Relaxed surfaces of ScGe2 (Cmcm)

Miller indices refer to the conventional cell with roughly a = 3.9 Å, b = 14.9 Å, c = 3.8 Å. A slab's termination, or an adsorbate's site, needn't be the most stable one. Unless it was free, the lattice is the bulk crystal's, which may come from another functional.

A (171) slab (28 Ge and 14 Sc atoms), relaxed in r2SCAN:
42
Lattice="5.4084 0 0 1.1648 12.1052 0 0 0 26.6603" pbc="T T F"
Ge 3.288 8.61 8.152
Ge 2.09 0.576 8.26
Sc 5.994 8.261 8.433
Sc 1.981 3.308 8.512
Ge 4.659 3.708 8.756
Ge 0.703 5.668 9.039
Ge 4.684 10.71 9.114
Ge 1.858 10.71 9.153
Sc 3.393 6.231 9.851
Sc 4.8 1.135 9.998
Ge 2.104 1.646 10.655
Ge 2.022 8.603 10.856
Ge 4.668 8.638 10.895
Ge 3.448 3.722 11.073
Sc 0.703 4.132 11.564
Sc 3.308 11.082 11.691
Ge 6.015 11.518 12.239
Ge 4.727 6.511 12.443
Ge 2.028 6.529 12.495
Ge 0.718 1.542 12.728
Sc 3.447 1.967 13.234
Sc 6.098 8.987 13.427
Ge 3.419 9.411 13.932
Ge 2.108 4.425 14.166
Ge 4.818 4.442 14.218
Ge 4.695 11.541 14.422
Sc 1.994 11.977 14.969
Sc 3.434 6.821 15.096
Ge 6.097 7.231 15.587
Ge 4.877 2.315 15.765
Ge 2.115 2.35 15.804
Ge 2.033 9.308 16.005
Sc 4.745 9.819 16.662
Sc 0.743 4.722 16.81
Ge 2.279 0.243 17.508
Ge 4.861 0.244 17.546
Ge 3.434 5.285 17.621
Ge 4.886 7.246 17.904
Sc 2.155 7.646 18.148
Sc 3.551 2.692 18.227
Ge 2.046 10.378 18.401
Ge 0.848 2.344 18.508

A (031) slab (28 Ge and 14 Sc atoms), relaxed in r2SCAN:
42
Lattice="3.862 0 0 0 18.8941 0 0 0 26.4997" pbc="T T F"
Ge 0 5.11 7.565
Sc 1.931 3.288 8.455
Ge 1.931 0.496 8.852
Sc 1.931 6.63 8.942
Ge 1.931 9.619 9.02
Ge 1.931 13.475 9.032
Ge 0 4.741 10.02
Sc 0 11.543 9.997
Ge 0 8.371 10.068
Ge 0 17.976 10.053
Ge 0 2.085 10.153
Sc 0 15.063 10.275
Ge 1.931 13.267 11.466
Ge 1.931 16.744 11.682
Sc 1.931 0.654 11.77
Ge 1.931 7.372 11.822
Ge 1.931 10.794 11.925
Sc 1.931 4.524 12.007
Ge 0 2.596 12.65
Sc 0 9.135 13.088
Ge 0 15.608 13.122
Ge 0 6.246 13.378
Sc 0 12.719 13.412
Ge 0 0.364 13.85
Sc 1.931 17.33 14.493
Ge 1.931 11.06 14.574
Sc 1.931 2.306 14.729
Ge 1.931 14.482 14.678
Ge 1.931 5.11 14.817
Ge 1.931 8.587 15.034
Sc 0 6.791 16.224
Ge 0 0.875 16.347
Ge 0 3.879 16.447
Ge 0 13.484 16.432
Sc 0 10.311 16.503
Ge 0 17.113 16.48
Ge 1.931 8.38 17.467
Ge 1.931 12.235 17.48
Ge 1.931 2.464 17.647
Sc 1.931 15.224 17.558
Sc 1.931 18.567 18.044
Ge 0 16.744 18.934

A (031) slab (44 Ge and 22 Sc atoms), relaxed in r2SCAN:
66
Lattice="3.862 0 0 0 18.8941 0 0 0 32.551" pbc="T T F"
Ge 0 5.127 7.529
Sc 1.931 3.309 8.447
Ge 1.931 9.636 8.838
Ge 1.931 0.547 8.864
Sc 1.931 6.693 8.867
Ge 1.931 13.496 9.032
Ge 0 4.823 9.986
Ge 0 8.463 9.988
Sc 0 11.53 9.977
Ge 0 17.998 10.04
Ge 0 2.221 10.239
Sc 0 15.077 10.31
Ge 1.931 13.277 11.463
Sc 1.931 0.734 11.717
Ge 1.931 16.778 11.686
Ge 1.931 7.373 11.768
Ge 1.931 10.793 11.921
Sc 1.931 4.493 11.962
Ge 0 2.653 12.821
Sc 0 9.129 13.076
Ge 0 15.658 13.181
Ge 0 6.23 13.259
Sc 0 12.744 13.422
Ge 0 0.257 13.604
Ge 1.931 11.026 14.48
Sc 1.931 17.405 14.564
Ge 1.931 5.104 14.782
Ge 1.931 14.467 14.752
Sc 1.931 2.171 14.927
Ge 1.931 8.553 15.01
Ge 0 0.476 16.083
Sc 0 6.84 16.115
Ge 0 3.892 16.249
Ge 0 13.41 16.302
Sc 0 10.461 16.436
Ge 0 16.826 16.468
Ge 1.931 8.748 17.541
Sc 1.931 15.131 17.624
Ge 1.931 2.834 17.799
Ge 1.931 12.197 17.769
Sc 1.931 18.791 17.987
Ge 1.931 6.276 18.071
Ge 0 17.044 18.947
Sc 0 4.558 19.129
Ge 0 11.072 19.292
Ge 0 1.644 19.37
Sc 0 8.173 19.475
Ge 0 14.649 19.73
Ge 1.931 6.508 20.63
Sc 1.931 12.808 20.589
Ge 1.931 9.928 20.783
Sc 1.931 16.567 20.834
Ge 1.931 0.523 20.865
Ge 1.931 4.025 21.088
Sc 0 2.224 22.241
Ge 0 15.081 22.312
Ge 0 18.198 22.511
Sc 0 5.772 22.574
Ge 0 8.839 22.563
Ge 0 12.479 22.565
Ge 1.931 3.806 23.519
Ge 1.931 7.666 23.713
Sc 1.931 10.609 23.684
Ge 1.931 16.754 23.687
Sc 1.931 13.992 24.104
Ge 0 12.175 25.022

A (0 12 1) slab (36 Ge and 18 Sc atoms), relaxed in r2SCAN:
54
Lattice="3.862 0 0 1.931 23.9393 0 0 0 25.6135" pbc="T T F"
Ge 1.931 15.361 7.487
Ge 1.931 3.718 7.564
Sc 3.862 1.797 7.806
Ge 1.931 6.011 8.434
Ge 3.862 13.794 8.56
Ge 1.931 0.033 8.662
Sc 3.862 7.848 8.81
Ge 3.862 16.515 8.803
Sc 1.931 22.055 8.967
Ge 1.928 12.113 9.589
Sc 3.862 4.465 9.743
Ge 1.931 2.423 9.811
Ge 3.862 20.313 9.793
Ge 3.863 10.431 9.926
Sc 1.931 18.297 9.97
Ge 1.931 8.642 10.736
Sc 1.931 14.737 10.793
Sc 3.862 0.764 11.026
Ge 3.862 22.69 10.973
Ge 3.862 16.719 11.333
Ge 3.862 6.838 11.421
Ge 1.931 5.04 11.844
Ge 3.862 13.21 12.12
Ge 3.862 19.094 12.094
Sc 1.931 21.084 12.174
Sc 1.931 11.13 12.253
Ge 3.862 3.235 12.585
Ge 1.931 1.482 13.028
Sc 1.931 7.572 13.439
Sc 1.931 17.526 13.361
Ge 3.862 9.562 13.519
Ge 3.862 15.446 13.494
Ge 1.931 23.616 13.769
Ge 3.862 21.818 14.193
Ge 3.862 11.938 14.281
Sc 1.931 3.953 14.587
Ge 3.862 5.966 14.641
Sc 1.931 13.919 14.821
Ge 1.931 20.014 14.878
Sc 1.931 10.359 15.644
Ge 3.861 18.225 15.687
Ge 3.862 2.294 15.803
Ge 3.862 8.343 15.821
Sc 1.931 0.252 15.871
Ge 1.934 16.543 16.024
Sc 1.931 6.601 16.646
Ge 3.862 12.142 16.811
Sc 3.862 20.808 16.803
Ge 3.862 4.684 16.952
Ge 3.862 14.862 17.053
Ge 1.931 22.646 17.179
Sc 1.931 2.92 17.807
Ge 3.862 0.999 18.049
Ge 1.931 13.295 18.127

A (0 12 1) slab (56 Ge and 28 Sc atoms), relaxed in r2SCAN:
84
Lattice="3.862 0 0 1.931 23.9393 0 0 0 31.5835" pbc="T T F"
Ge 1.931 15.347 7.488
Ge 1.93 3.692 7.555
Sc 3.861 1.775 7.778
Ge 1.93 5.986 8.442
Ge 3.863 13.797 8.571
Ge 1.93 0.022 8.65
Sc 3.861 7.829 8.782
Ge 3.862 16.526 8.77
Sc 1.93 22.057 8.968
Sc 3.862 4.434 9.734
Ge 1.93 12.145 9.666
Ge 1.931 2.395 9.784
Ge 3.86 10.425 9.846
Ge 3.861 20.313 9.786
Sc 1.93 18.32 9.956
Ge 1.93 8.641 10.705
Sc 1.931 14.717 10.825
Sc 3.862 0.767 11.031
Ge 3.862 22.685 10.971
Ge 3.862 16.748 11.291
Ge 3.862 6.85 11.398
Ge 1.931 5.019 11.84
Ge 3.862 19.112 12.079
Ge 3.861 13.183 12.241
Sc 1.931 21.107 12.212
Sc 1.93 11.096 12.257
Ge 3.862 3.251 12.573
Ge 1.931 1.457 13.075
Sc 1.93 7.55 13.428
Ge 3.862 15.461 13.409
Sc 1.931 17.516 13.396
Ge 3.861 9.555 13.501
Ge 1.931 23.602 13.744
Ge 3.862 21.819 14.268
Ge 3.862 11.9 14.45
Sc 1.931 3.945 14.612
Sc 1.931 13.899 14.599
Ge 3.862 5.971 14.691
Ge 1.931 20.025 14.919
Ge 3.862 18.213 15.464
Ge 3.862 8.297 15.688
Sc 1.931 0.364 15.807
Sc 1.931 10.327 15.776
Ge 3.862 2.394 15.896
Ge 1.931 16.417 16.12
Ge 3.862 14.604 16.665
Ge 3.862 4.72 16.893
Sc 1.931 6.746 16.971
Sc 3.862 20.731 16.984
Ge 1.931 22.73 17.134
Ge 1.931 12.811 17.315
Ge 3.862 11.028 17.84
Ge 3.863 1.136 18.083
Sc 1.932 3.141 18.155
Sc 3.862 17.114 18.188
Ge 1.931 19.168 18.175
Ge 1.931 9.234 18.508
Ge 3.862 7.44 19.01
Ge 1.932 21.447 19.342
Sc 3.863 23.533 19.327
Sc 3.862 13.523 19.371
Ge 1.931 15.518 19.504
Ge 1.931 5.672 19.743
Ge 3.862 3.84 20.186
Ge 1.931 17.882 20.292
Sc 3.862 9.924 20.552
Ge 1.931 11.945 20.613
Sc 3.862 19.913 20.759
Ge 1.932 2.049 20.879
Sc 3.863 16.309 21.627
Ge 3.864 0.266 21.737
Sc 3.863 6.257 21.85
Ge 1.931 8.295 21.8
Ge 1.932 14.316 21.798
Ge 3.863 22.485 21.918
Sc 3.863 12.573 22.615
Sc 3.863 2.862 22.802
Ge 1.931 18.104 22.813
Ge 1.932 10.669 22.933
Ge 1.93 20.833 23.013
Ge 1.932 4.705 23.142
Sc 3.863 8.915 23.805
Ge 1.932 6.999 24.028
Ge 3.862 19.283 24.095

A (172) slab (32 Ge and 16 Sc atoms), relaxed in r2SCAN:
48
Lattice="8.6021 0 0 -3.5351 9.6119 0 0 0 24.9901" pbc="T T F"
Ge 4.816 6.199 7.282
Sc -3.02 8.929 7.666
Ge 3.856 2.425 7.974
Ge -0.341 9.506 7.984
Sc 6.302 3.817 8.327
Ge -1.589 6.604 8.406
Ge 1.105 7.258 8.623
Ge -0.483 1.649 8.683
Sc 5.745 0.394 8.934
Ge 0.423 3.828 9.19
Ge 3.742 7.584 9.21
Sc 3.006 4.839 9.465
Sc 2.007 1.432 10.094
Ge 4.633 2.518 10.348
Ge -2.334 8.218 10.28
Ge 5.493 4.858 10.712
Ge 0.282 8.685 10.687
Sc -0.546 5.934 10.862
Sc 7.231 2.439 11.389
Ge 1.181 3.57 11.633
Ge 2.815 9.293 11.562
Ge 2.012 5.95 11.898
Ge 0.35 0.219 12.161
Sc 4.562 7.021 12.211
Ge 2.916 0.691 12.829
Sc 3.771 3.501 12.779
Ge 6.321 4.572 13.092
Ge 5.517 1.229 13.428
Ge -1.451 6.952 13.357
Sc 1.102 8.083 13.601
Sc 0.276 4.588 14.128
Ge -0.552 1.837 14.304
Ge 2.84 5.664 14.278
Ge 3.7 8.004 14.643
Ge 2.064 2.304 14.71
Sc -2.277 9.091 14.896
Sc 5.326 5.683 15.525
Ge 4.591 2.938 15.78
Ge -0.693 6.694 15.8
Sc 6.123 0.517 16.056
Ge 0.213 8.873 16.307
Ge 7.228 3.264 16.367
Ge 1.32 3.918 16.584
Sc 2.031 6.705 16.663
Ge 0.072 1.016 17.006
Ge 4.477 8.097 17.016
Sc 2.751 1.593 17.324
Ge 3.517 4.323 17.709

A (190) slab (28 Ge and 14 Sc atoms), relaxed in r2SCAN:
42
Lattice="3.7863 0 0 0 18.9478 0 0 0 25.6729" pbc="T T F"
Ge 0.947 16.037 7.369
Ge 2.84 5.152 7.52
Sc 2.84 18.05 7.785
Ge 0.947 6.279 8.538
Ge 0.947 0.866 8.763
Ge 2.84 15.503 8.916
Sc 0.947 13.553 9.106
Sc 2.84 2.92 9.184
Ge 2.84 9.203 9.578
Ge 0.947 10.842 9.625
Ge 2.84 0.207 10.413
Sc 0.947 17.058 10.414
Ge 0.947 4.383 10.547
Sc 2.84 6.545 10.571
Ge 2.84 12.514 10.946
Ge 0.947 14.412 11.737
Sc 0.947 1.645 11.898
Ge 2.84 3.718 12.105
Ge 0.947 7.98 12.057
Sc 2.84 10.006 12.268
Ge 2.84 16.154 12.473
Ge 0.947 18.032 13.2
Sc 0.947 5.232 13.404
Ge 2.84 7.258 13.616
Ge 0.947 11.52 13.568
Sc 2.84 13.593 13.775
Ge 2.84 0.826 13.935
Ge 0.947 2.724 14.727
Sc 0.947 8.693 15.101
Ge 2.84 10.855 15.126
Ge 0.947 15.031 15.26
Sc 2.84 17.127 15.259
Ge 2.84 4.396 16.048
Ge 0.947 6.035 16.095
Sc 0.947 12.318 16.489
Sc 2.84 1.685 16.567
Ge 0.947 18.683 16.757
Ge 2.84 14.372 16.91
Ge 2.84 8.959 17.135
Sc 0.947 16.136 17.888
Ge 0.947 10.086 18.153
Ge 2.84 18.149 18.303
